Relaxed structures from a DFT study of Ta(CH3)3Cl2 adsorbed on N-terminated ε-TaN(10-11)

They can include metastable forms and reference structures, such as a clean host or a free molecule. Learned potentials proposed many of the starting structures, and made any amorphous part.

A slab (C3Cl2H9N48Ta49), relaxed in rev-vdW-DF2 with the first 56 atoms held:
111
Lattice="10.7408 0 0 0 10.4199 0 0 0 27.5" pbc="T T F"
N 3.712 1.023 6
N 9.083 3.628 6
N 3.712 6.233 6
N 9.083 8.838 6
Ta 5.541 0 6.553
Ta 0.17 2.605 6.553
Ta 5.541 5.21 6.553
Ta 0.17 7.815 6.553
Ta 2.224 0 6.961
N 7.594 0.559 6.961
Ta 7.594 2.605 6.961
N 2.224 3.164 6.961
Ta 2.224 5.21 6.961
N 7.594 5.769 6.961
Ta 7.594 7.815 6.961
N 2.224 8.374 6.961
Ta 9.648 0 7.369
Ta 4.277 2.605 7.369
Ta 9.648 5.21 7.369
Ta 4.277 7.815 7.369
N 0.735 1.023 7.922
N 6.106 3.628 7.922
N 0.735 6.233 7.922
N 6.106 8.838 7.922
N 5.292 1.023 8.447
N 10.662 3.628 8.447
N 5.292 6.233 8.447
N 10.662 8.838 8.447
Ta 7.12 0 9
Ta 1.75 2.605 9
Ta 7.12 5.21 9
Ta 1.75 7.815 9
Ta 3.803 0 9.408
N 9.174 0.559 9.408
Ta 9.174 2.605 9.408
N 3.803 3.164 9.408
Ta 3.803 5.21 9.408
N 9.174 5.769 9.408
Ta 9.174 7.815 9.408
N 3.803 8.374 9.408
Ta 0.486 0 9.816
Ta 5.857 2.605 9.816
Ta 0.486 5.21 9.816
Ta 5.857 7.815 9.816
N 2.315 1.023 10.369
N 7.685 3.628 10.369
N 2.315 6.233 10.369
N 7.685 8.838 10.369
N 6.872 1.023 10.894
N 1.501 3.628 10.894
N 6.872 6.233 10.894
N 1.501 8.838 10.894
Ta 8.7 0 11.447
Ta 3.33 2.605 11.447
Ta 8.7 5.21 11.447
Ta 3.33 7.815 11.447
Ta 0.021 2.597 11.843
N 5.378 3.171 11.834
Ta 0.023 7.804 11.848
N 0.013 0.561 11.857
Ta 5.382 5.205 11.851
N 0.021 5.762 11.853
N 5.384 8.37 11.853
Ta 5.388 10.415 11.864
Ta 2.073 -0.001 12.271
Ta 7.43 2.598 12.255
Ta 2.084 5.212 12.286
Ta 7.445 7.816 12.255
N 3.895 1.028 12.806
N 9.273 3.621 12.787
N 3.898 6.23 12.822
N 9.277 8.839 12.784
N 8.407 0.991 13.346
N 8.431 6.218 13.327
N 3.005 3.585 13.365
N 3.054 8.802 13.357
Ta 10.347 0.024 13.922
Ta 4.941 2.634 13.895
Ta 10.372 5.216 13.936
Ta 5.008 7.809 13.914
Ta 6.89 5.197 14.233
Ta 6.839 0.015 14.275
N 1.624 0.547 14.296
N 6.986 3.191 14.264
N 1.641 5.816 14.314
Ta 1.472 7.814 14.256
N 7.014 8.426 14.303
Ta 1.55 2.554 14.463
Ta 9.067 2.66 14.603
Ta 9.091 7.858 14.588
Ta 3.711 10.409 14.645
Ta 3.753 5.148 14.72
N 10.658 3.626 15.146
N 5.426 6.179 15.107
N 10.73 8.795 15.155
N 5.4 1.073 15.254
H 3.862 9.383 16.49
H 6.916 2.91 16.622
Ta 4.202 2.168 16.705
Cl 1.627 2.275 16.915
C 3.598 10.383 16.983
Cl 3.529 4.715 17.096
C 6.202 2.691 17.439
H 2.637 10.238 17.489
H 4.402 10.387 17.748
H 6.572 1.783 17.953
H 6.219 3.509 18.175
C 3.899 2.148 18.94
H 2.931 1.728 19.249
H 4.695 1.534 19.393
H 3.988 3.156 19.373

A slab (C3Cl2H9N48Ta49), relaxed in rev-vdW-DF2 with the first 56 atoms held:
111
Lattice="10.7408 0 0 0 10.4199 0 0 0 27.5" pbc="T T F"
N 3.712 1.023 6
N 9.083 3.628 6
N 3.712 6.233 6
N 9.083 8.838 6
Ta 5.541 0 6.553
Ta 0.17 2.605 6.553
Ta 5.541 5.21 6.553
Ta 0.17 7.815 6.553
Ta 2.224 0 6.961
N 7.594 0.559 6.961
Ta 7.594 2.605 6.961
N 2.224 3.164 6.961
Ta 2.224 5.21 6.961
N 7.594 5.769 6.961
Ta 7.594 7.815 6.961
N 2.224 8.374 6.961
Ta 9.648 0 7.369
Ta 4.277 2.605 7.369
Ta 9.648 5.21 7.369
Ta 4.277 7.815 7.369
N 0.735 1.023 7.922
N 6.106 3.628 7.922
N 0.735 6.233 7.922
N 6.106 8.838 7.922
N 5.292 1.023 8.447
N 10.662 3.628 8.447
N 5.292 6.233 8.447
N 10.662 8.838 8.447
Ta 7.12 0 9
Ta 1.75 2.605 9
Ta 7.12 5.21 9
Ta 1.75 7.815 9
Ta 3.803 0 9.408
N 9.174 0.559 9.408
Ta 9.174 2.605 9.408
N 3.803 3.164 9.408
Ta 3.803 5.21 9.408
N 9.174 5.769 9.408
Ta 9.174 7.815 9.408
N 3.803 8.374 9.408
Ta 0.486 0 9.816
Ta 5.857 2.605 9.816
Ta 0.486 5.21 9.816
Ta 5.857 7.815 9.816
N 2.315 1.023 10.369
N 7.685 3.628 10.369
N 2.315 6.233 10.369
N 7.685 8.838 10.369
N 6.872 1.023 10.894
N 1.501 3.628 10.894
N 6.872 6.233 10.894
N 1.501 8.838 10.894
Ta 8.7 0 11.447
Ta 3.33 2.605 11.447
Ta 8.7 5.21 11.447
Ta 3.33 7.815 11.447
N 0.016 5.777 11.823
Ta 5.39 10.408 11.845
N 0.009 0.555 11.854
Ta 0.017 2.598 11.863
N 5.385 3.158 11.86
Ta 5.396 5.199 11.855
Ta 0.013 7.808 11.86
N 5.387 8.366 11.862
Ta 7.442 2.604 12.274
Ta 2.07 5.203 12.255
Ta 7.443 7.815 12.275
Ta 2.065 10.413 12.261
N 3.9 1.016 12.792
N 9.266 3.637 12.795
N 3.907 6.229 12.791
N 9.259 8.844 12.809
N 3.041 3.591 13.334
N 3.033 8.808 13.336
N 8.422 1.004 13.39
N 8.419 6.194 13.364
Ta 4.965 2.628 13.93
Ta 10.346 5.2 13.864
Ta 4.978 7.832 13.944
Ta 10.363 10.404 13.921
Ta 6.833 10.414 14.246
N 1.627 0.583 14.311
Ta 1.502 2.586 14.268
N 6.966 3.212 14.285
Ta 6.857 5.206 14.317
N 1.64 5.768 14.285
Ta 1.509 7.783 14.288
N 6.974 8.425 14.275
Ta 3.717 0.032 14.593
Ta 3.715 5.244 14.595
Ta 9.043 2.652 14.684
Ta 9.104 7.773 14.657
N 0.01 8.784 15.136
N 5.36 0.978 15.151
N 5.328 6.197 15.168
N 0.051 3.629 15.251
H 8.316 1.582 16.367
Cl 8.15 6.686 16.629
C 8.464 2.634 16.813
Ta 10.136 4.793 16.847
H 7.461 2.951 17.12
Cl 0.825 6.552 17.425
H 1.845 3.614 17.475
H 9.066 2.399 17.698
H 0.544 2.463 17.846
C 0.834 3.527 17.908
H 7.814 4.723 18.592
C 8.908 4.683 18.681
H 0.896 3.811 18.97
H 9.229 5.608 19.198
H 9.177 3.831 19.321

A slab (C3Cl2H9N48Ta49), relaxed in rev-vdW-DF2 with the first 56 atoms held:
111
Lattice="10.7408 0 0 0 10.4199 0 0 0 27.5" pbc="T T F"
N 3.712 1.023 6
N 9.083 3.628 6
N 3.712 6.233 6
N 9.083 8.838 6
Ta 5.541 0 6.553
Ta 0.17 2.605 6.553
Ta 5.541 5.21 6.553
Ta 0.17 7.815 6.553
Ta 2.224 0 6.961
N 7.594 0.559 6.961
Ta 7.594 2.605 6.961
N 2.224 3.164 6.961
Ta 2.224 5.21 6.961
N 7.594 5.769 6.961
Ta 7.594 7.815 6.961
N 2.224 8.374 6.961
Ta 9.648 0 7.369
Ta 4.277 2.605 7.369
Ta 9.648 5.21 7.369
Ta 4.277 7.815 7.369
N 0.735 1.023 7.922
N 6.106 3.628 7.922
N 0.735 6.233 7.922
N 6.106 8.838 7.922
N 5.292 1.023 8.447
N 10.662 3.628 8.447
N 5.292 6.233 8.447
N 10.662 8.838 8.447
Ta 7.12 0 9
Ta 1.75 2.605 9
Ta 7.12 5.21 9
Ta 1.75 7.815 9
Ta 3.803 0 9.408
N 9.174 0.559 9.408
Ta 9.174 2.605 9.408
N 3.803 3.164 9.408
Ta 3.803 5.21 9.408
N 9.174 5.769 9.408
Ta 9.174 7.815 9.408
N 3.803 8.374 9.408
Ta 0.486 0 9.816
Ta 5.857 2.605 9.816
Ta 0.486 5.21 9.816
Ta 5.857 7.815 9.816
N 2.315 1.023 10.369
N 7.685 3.628 10.369
N 2.315 6.233 10.369
N 7.685 8.838 10.369
N 6.872 1.023 10.894
N 1.501 3.628 10.894
N 6.872 6.233 10.894
N 1.501 8.838 10.894
Ta 8.7 0 11.447
Ta 3.33 2.605 11.447
Ta 8.7 5.21 11.447
Ta 3.33 7.815 11.447
Ta 0.013 2.601 11.83
N 5.379 3.171 11.833
Ta 0.023 7.804 11.85
N 0.012 0.567 11.856
Ta 5.383 5.205 11.851
N 0.021 5.763 11.852
N 5.384 8.371 11.856
Ta 5.387 10.417 11.867
Ta 7.432 2.595 12.254
Ta 2.082 5.213 12.289
Ta 7.444 7.819 12.257
Ta 2.072 10.418 12.265
N 3.894 1.028 12.806
N 9.276 3.621 12.785
N 3.899 6.229 12.824
N 9.276 8.839 12.783
N 8.399 0.984 13.347
N 8.43 6.219 13.331
N 3.004 3.581 13.37
N 3.052 8.799 13.353
Ta 10.339 0.031 13.918
Ta 4.942 2.637 13.89
Ta 10.375 5.211 13.94
Ta 5.012 7.807 13.916
Ta 6.891 5.194 14.23
Ta 6.823 0.029 14.287
N 1.619 0.56 14.287
N 6.988 3.184 14.257
N 1.642 5.816 14.32
Ta 1.474 7.818 14.264
N 7.013 8.44 14.306
Ta 1.6 2.548 14.532
Ta 9.08 2.656 14.6
Ta 9.091 7.862 14.587
Ta 3.689 10.401 14.641
Ta 3.751 5.149 14.716
N 5.427 6.175 15.108
N 10.669 3.621 15.154
N 10.727 8.804 15.154
N 5.359 1.086 15.274
H 6.869 3.135 16.553
Ta 4.173 2.226 16.699
H 0.938 1.565 16.829
C 1.631 2.429 16.791
Cl 3.513 4.716 17.111
Cl 3.389 10.284 17.084
H 1.119 3.325 17.156
C 6.156 2.886 17.356
H 2.325 2.199 17.644
H 6.529 1.957 17.836
H 6.162 3.677 18.119
C 3.997 2.184 18.964
H 4.776 1.467 19.276
H 3.05 1.83 19.4
H 4.238 3.157 19.414

A slab (C3Cl2H9N48Ta49), relaxed in rev-vdW-DF2 with the first 56 atoms held:
111
Lattice="10.7408 0 0 0 10.4199 0 0 0 27.5" pbc="T T F"
N 3.712 1.023 6
N 9.083 3.628 6
N 3.712 6.233 6
N 9.083 8.838 6
Ta 5.541 0 6.553
Ta 0.17 2.605 6.553
Ta 5.541 5.21 6.553
Ta 0.17 7.815 6.553
Ta 2.224 0 6.961
N 7.594 0.559 6.961
Ta 7.594 2.605 6.961
N 2.224 3.164 6.961
Ta 2.224 5.21 6.961
N 7.594 5.769 6.961
Ta 7.594 7.815 6.961
N 2.224 8.374 6.961
Ta 9.648 0 7.369
Ta 4.277 2.605 7.369
Ta 9.648 5.21 7.369
Ta 4.277 7.815 7.369
N 0.735 1.023 7.922
N 6.106 3.628 7.922
N 0.735 6.233 7.922
N 6.106 8.838 7.922
N 5.292 1.023 8.447
N 10.662 3.628 8.447
N 5.292 6.233 8.447
N 10.662 8.838 8.447
Ta 7.12 0 9
Ta 1.75 2.605 9
Ta 7.12 5.21 9
Ta 1.75 7.815 9
Ta 3.803 0 9.408
N 9.174 0.559 9.408
Ta 9.174 2.605 9.408
N 3.803 3.164 9.408
Ta 3.803 5.21 9.408
N 9.174 5.769 9.408
Ta 9.174 7.815 9.408
N 3.803 8.374 9.408
Ta 0.486 0 9.816
Ta 5.857 2.605 9.816
Ta 0.486 5.21 9.816
Ta 5.857 7.815 9.816
N 2.315 1.023 10.369
N 7.685 3.628 10.369
N 2.315 6.233 10.369
N 7.685 8.838 10.369
N 6.872 1.023 10.894
N 1.501 3.628 10.894
N 6.872 6.233 10.894
N 1.501 8.838 10.894
Ta 8.7 0 11.447
Ta 3.33 2.605 11.447
Ta 8.7 5.21 11.447
Ta 3.33 7.815 11.447
N 0.01 0.568 11.828
Ta 5.393 5.198 11.849
Ta 5.384 10.414 11.834
Ta 0.012 2.603 11.851
N 5.39 3.157 11.852
N 0.013 5.763 11.856
Ta 0.018 7.809 11.866
N 5.382 8.38 11.857
Ta 7.45 2.608 12.286
Ta 2.072 5.209 12.257
Ta 7.443 7.813 12.271
Ta 2.065 10.412 12.252
N 3.908 1.013 12.792
N 9.267 3.626 12.822
N 3.905 6.232 12.783
N 9.266 8.843 12.801
N 3.057 3.61 13.333
N 3.035 8.804 13.349
N 8.373 0.977 13.367
N 8.422 6.199 13.355
Ta 10.317 0.029 13.876
Ta 5.005 2.598 13.943
Ta 10.372 5.204 13.92
Ta 4.969 7.841 13.92
N 1.615 0.585 14.246
Ta 1.518 2.588 14.243
N 7.01 3.208 14.317
Ta 6.845 5.209 14.258
N 1.64 5.82 14.305
Ta 1.471 7.829 14.275
N 6.993 8.366 14.306
Ta 6.97 10.357 14.53
Ta 3.694 0.058 14.618
Ta 3.72 5.255 14.587
Ta 9.072 7.816 14.646
Ta 9.116 2.546 14.709
N 0.047 3.571 15.111
N 5.301 1.008 15.162
N 5.362 6.192 15.155
N 0.011 8.886 15.236
H 9.111 6.852 16.497
Ta 9.59 10.032 16.662
H 6.365 9.298 16.825
C 7.043 10.171 16.776
C 8.939 7.867 17.012
Cl 8.85 2.094 17.086
H 6.533 0.635 17.173
Cl 1.07 0.29 17.327
H 7.992 7.751 17.551
H 7.767 9.938 17.605
H 9.77 7.795 17.74
C 9.392 10.046 18.938
H 9.598 0.623 19.35
H 10.2 9.382 19.284
H 8.452 9.678 19.379

A slab (C3Cl2H9N48Ta49), relaxed in rev-vdW-DF2 with the first 56 atoms held:
111
Lattice="10.7408 0 0 0 10.4199 0 0 0 27.5" pbc="T T F"
N 3.712 1.023 6
N 9.083 3.628 6
N 3.712 6.233 6
N 9.083 8.838 6
Ta 5.541 0 6.553
Ta 0.17 2.605 6.553
Ta 5.541 5.21 6.553
Ta 0.17 7.815 6.553
Ta 2.224 0 6.961
N 7.594 0.559 6.961
Ta 7.594 2.605 6.961
N 2.224 3.164 6.961
Ta 2.224 5.21 6.961
N 7.594 5.769 6.961
Ta 7.594 7.815 6.961
N 2.224 8.374 6.961
Ta 9.648 0 7.369
Ta 4.277 2.605 7.369
Ta 9.648 5.21 7.369
Ta 4.277 7.815 7.369
N 0.735 1.023 7.922
N 6.106 3.628 7.922
N 0.735 6.233 7.922
N 6.106 8.838 7.922
N 5.292 1.023 8.447
N 10.662 3.628 8.447
N 5.292 6.233 8.447
N 10.662 8.838 8.447
Ta 7.12 0 9
Ta 1.75 2.605 9
Ta 7.12 5.21 9
Ta 1.75 7.815 9
Ta 3.803 0 9.408
N 9.174 0.559 9.408
Ta 9.174 2.605 9.408
N 3.803 3.164 9.408
Ta 3.803 5.21 9.408
N 9.174 5.769 9.408
Ta 9.174 7.815 9.408
N 3.803 8.374 9.408
Ta 0.486 0 9.816
Ta 5.857 2.605 9.816
Ta 0.486 5.21 9.816
Ta 5.857 7.815 9.816
N 2.315 1.023 10.369
N 7.685 3.628 10.369
N 2.315 6.233 10.369
N 7.685 8.838 10.369
N 6.872 1.023 10.894
N 1.501 3.628 10.894
N 6.872 6.233 10.894
N 1.501 8.838 10.894
Ta 8.7 0 11.447
Ta 3.33 2.605 11.447
Ta 8.7 5.21 11.447
Ta 3.33 7.815 11.447
N 5.378 3.165 11.847
Ta 5.377 5.208 11.841
Ta 0.015 7.802 11.846
Ta 5.394 10.402 11.848
N -0.001 0.558 11.868
Ta 0.022 2.605 11.872
N 0.021 5.759 11.863
N 5.385 8.361 11.851
Ta 7.439 2.613 12.263
Ta 2.08 5.21 12.275
Ta 7.441 7.809 12.258
Ta 2.062 10.413 12.256
N 3.901 1.015 12.783
N 9.267 3.633 12.801
N 3.897 6.241 12.796
N 9.274 8.839 12.797
N 8.422 6.208 13.319
N 3.05 8.813 13.326
N 8.414 1 13.406
N 3.058 3.608 13.377
Ta 10.346 0.016 13.945
Ta 4.972 2.621 13.907
Ta 10.353 5.202 13.938
Ta 4.984 7.812 13.922
Ta 6.857 5.22 14.235
N 1.638 0.533 14.285
Ta 1.552 2.548 14.311
N 6.932 3.224 14.25
N 1.6 5.824 14.262
Ta 1.487 7.815 14.254
N 7.004 8.384 14.307
Ta 6.828 10.389 14.261
Ta 3.721 0.012 14.585
Ta 9.097 7.822 14.59
Ta 8.995 2.622 14.671
Ta 3.699 5.245 14.735
N 5.358 0.982 15.138
N 5.393 6.194 15.136
N 0.001 3.584 15.247
N 10.733 8.775 15.151
H 2.961 2.095 16.05
C 2.144 1.847 16.802
Ta 0.001 2.308 16.898
H 2.198 0.752 16.96
Cl 8.14 2.427 16.95
Cl 3.048 4.976 16.975
H 0.348 9.926 17.376
H 9.371 10.335 17.635
C 10.395 0.311 17.651
H 2.533 2.381 17.691
H 9.814 4.568 18.235
C 10.512 3.753 18.477
H 10.624 0.614 18.706
H 0.767 4.198 18.657
H 10.164 3.27 19.407
